Relaxed structures from a DFT study of a recoiling Si atom in Si3N4; β-Si3N4 structure, bonded to 4 N, 182-atom cell at 0 K, 51° from pointing at a bonded neighbour, on a line that passes 1.1 Å from the Si atom 2.8 Å ahead

They can include metastable forms, forms that only their symmetry keeps from distorting, and reference structures, such as a clean host or a free molecule. Many lattices were held, and may come from another functional. Learned potentials proposed many of the starting structures, and made any amorphous part.

A supercell after a recoil (104 N and 78 Si atoms), relaxed in r2SCAN:
182
Lattice="11.4032 6.5836 0 11.4032 -6.5836 2.9051 7.6021 0 -11.6204" pbc="T T T"
N 12.921 -0.153 -10.903
Si 10.109 1.21 -10.886
Si 13.09 1.565 -10.909
N 11.503 2.245 -10.899
N 16.325 2.237 -10.905
Si 18.903 3.961 -10.894
N 20.479 4.671 -10.888
N 14.209 -2.196 -9.462
N 19.088 -2.148 -9.459
N 17.674 0.229 -9.511
N 13.913 2.03 -9.456
N 21.622 2.038 -9.509
Si 15.475 2.753 -9.486
Si 23.211 2.78 -9.459
N 11.497 -2.119 -9.434
Si 9.911 -1.456 -9.441
Si 17.45 -1.537 -9.423
Si 12.898 -1.101 -9.445
Si 20.423 -1.11 -9.415
N 10.099 0.257 -9.43
N 18.091 4.396 -9.419
N 15.323 4.456 -9.433
Si 16.713 5.488 -9.428
N 16.588 -1.86 -8.098
Si 17.367 1.005 -8.069
Si 20.904 1.657 -8.063
Si 16.903 -4.984 -7.961
N 20.115 -4.39 -7.985
N 15.307 -4.342 -7.976
Si 15.139 -2.588 -7.982
Si 22.762 -2.622 -7.992
N 24.343 -1.942 -7.991
N 28.147 -0.155 -7.974
N 12.939 -0.15 -7.99
Si 10.102 1.213 -7.982
Si 25.355 1.211 -7.972
Si 13.088 1.566 -7.995
N 11.501 2.243 -7.974
N 16.232 2.223 -8.006
N 23.936 2.226 -7.987
Si 18.904 3.92 -7.977
N 20.485 4.62 -7.986
N 16.749 6.428 -7.977
N 20.451 -0.061 -7.857
N 19.187 2.129 -7.906
Si 19.26 0.887 -6.582
N 17.755 -4.589 -6.524
Si 19.303 -3.802 -6.528
N 14.244 -2.177 -6.524
N 19.284 -2.167 -6.539
N 11.514 -2.111 -6.53
N 22.101 -2.044 -6.525
Si 9.921 -1.469 -6.536
Si 25.131 -1.46 -6.523
Si 20.606 -1.284 -6.522
Si 12.926 -1.096 -6.528
N 10.079 0.25 -6.53
N 25.276 0.256 -6.52
N 17.674 0.387 -6.516
N 13.908 2.031 -6.53
N 21.6 2.069 -6.523
Si 15.463 2.751 -6.525
Si 23.219 2.788 -6.522
N 18.073 4.382 -6.54
N 15.32 4.453 -6.512
Si 13.728 5.134 -6.509
Si 16.704 5.486 -6.538
N 20.459 -0.071 -5.19
N 19.154 2.119 -5.167
Si 16.9 -4.975 -5.085
N 12.53 -4.358 -5.056
N 15.297 -4.356 -5.073
N 20.115 -4.381 -5.068
Si 15.137 -2.603 -5.066
Si 22.76 -2.623 -5.058
N 9.075 -1.967 -5.09
N 24.342 -1.942 -5.05
N 5.346 -0.165 -5.082
N 12.921 -0.139 -5.07
Si 10.107 1.221 -5.093
Si 25.345 1.206 -5.067
Si 13.071 1.581 -5.076
N 8.72 2.246 -5.085
N 16.253 2.244 -5.054
N 11.484 2.271 -5.095
Si 18.894 3.933 -5.098
Si 11.278 3.994 -5.09
N 12.875 4.676 -5.071
N 16.613 -1.943 -4.964
Si 17.489 1.116 -4.974
Si 20.883 1.636 -4.996
N 21.891 -2.052 -3.661
Si 17.448 -1.529 -3.653
N 18.078 4.393 -3.653
N 17.743 -4.581 -3.617
Si 19.309 -3.855 -3.641
Si 11.795 -3.804 -3.59
N 14.209 -2.185 -3.593
N 11.491 -2.115 -3.633
N 19.089 -2.142 -3.599
Si 9.905 -1.457 -3.637
Si 5.291 -1.11 -3.635
Si 12.893 -1.097 -3.616
Si 20.422 -1.106 -3.636
N 17.678 0.237 -3.564
N 10.078 0.265 -3.648
N 25.296 0.263 -3.607
N 6.334 2.019 -3.627
N 13.902 2.04 -3.619
N 21.606 2.04 -3.554
Si 7.909 2.737 -3.638
Si 15.47 2.75 -3.586
N 10.481 4.48 -3.632
N 15.295 4.457 -3.616
Si 13.703 5.137 -3.617
Si 13.941 -5.366 -2.158
Si 16.906 -5.008 -2.178
N 15.317 -4.339 -2.154
Si 7.495 -2.625 -2.175
Si 15.093 -2.615 -2.17
N 9.067 -1.907 -2.199
N 5.332 -0.158 -2.188
N 12.907 -0.145 -2.159
N 20.504 -0.145 -2.19
Si 10.114 1.213 -2.195
Si 5.494 1.579 -2.181
Si 13.08 1.571 -2.172
N 8.722 2.236 -2.189
N 16.322 2.231 -2.171
N 19.119 2.244 -2.209
N 11.494 2.254 -2.178
Si 11.289 3.97 -2.18
N 12.873 4.673 -2.17
N 12.548 -4.341 -2.141
N 16.668 -1.913 -2.119
Si 17.727 1.204 -2.141
Si 20.708 1.571 -2.134
N 13.901 -6.315 -0.707
N 10.146 -4.569 -0.703
Si 11.725 -3.847 -0.698
N 6.675 -2.14 -0.738
N 11.499 -2.134 -0.734
N 14.279 -2.115 -0.696
N 19.1 -2.134 -0.708
Si 9.904 -1.462 -0.739
Si 17.504 -1.464 -0.706
Si 5.289 -1.106 -0.729
Si 12.881 -1.103 -0.709
Si 20.473 -1.095 -0.721
N 2.509 0.257 -0.72
N 10.1 0.268 -0.749
N 17.711 0.263 -0.7
N 6.335 2.022 -0.731
N 13.935 2.023 -0.731
Si 7.915 2.733 -0.742
Si 15.523 2.73 -0.718
N 15.302 4.442 -0.72
N 10.491 4.456 -0.719
Si 13.715 5.125 -0.722
Si 13.927 -5.362 0.745
N 12.53 -4.344 0.748
Si 7.489 -2.621 0.736
N 9.067 -1.923 0.671
N 20.522 -0.15 0.733
Si 10.124 1.213 0.695
Si 17.752 1.208 0.744
Si 13.103 1.568 0.704
N 16.355 2.235 0.713
N 19.121 2.246 0.719
N 15.305 -4.316 0.754
Si 15.088 -2.592 0.753
N 16.678 -1.905 0.757
N 12.897 -0.146 0.76
Si 20.707 1.576 0.752
N 11.518 2.246 0.757
N 10.139 -4.573 2.191
Si 11.714 -3.863 2.208
N 14.286 -2.053 2.234
N 19.126 -2.137 2.176
Si 17.542 -1.458 2.184
Si 20.5 -1.092 2.19
N 17.704 0.263 2.195
